Relaxed structures from a DFT study of a free-standing 0.8 nm diameter [100] nanowire of TaAs (I41md); 10 atoms per repeat

They can include metastable forms, forms that only their symmetry keeps from distorting, and reference structures, such as a clean host or a free molecule. Many lattices were held, and may come from another functional.

A wire (5 As and 5 Ta atoms), relaxed in PBEsol:
10
Lattice="3.4446 0 0 0 18.2 0 0 -9.1 15.7617" pbc="T F F"
Ta 0 2.556 6.385
Ta 0 6.543 6.385
As 1.722 4.55 6.515
As 1.722 0.673 6.887
As 1.722 8.427 6.887
Ta 0 4.55 8.542
Ta 0 1.572 8.667
Ta 0 7.528 8.667
As 1.722 3.006 9.937
As 1.722 6.094 9.937

A wire (5 As and 5 Ta atoms), relaxed in r2SCAN:
10
Lattice="3.4446 0 0 0 18.2 0 0 -9.1 15.7617" pbc="T F F"
Ta 0 2.552 6.391
Ta 0 6.547 6.391
As 1.722 4.55 6.501
As 1.722 0.654 6.871
As 1.722 8.446 6.871
Ta 0 4.55 8.548
Ta 0 1.54 8.675
Ta 0 7.56 8.675
As 1.722 2.969 9.943
As 1.722 6.131 9.943
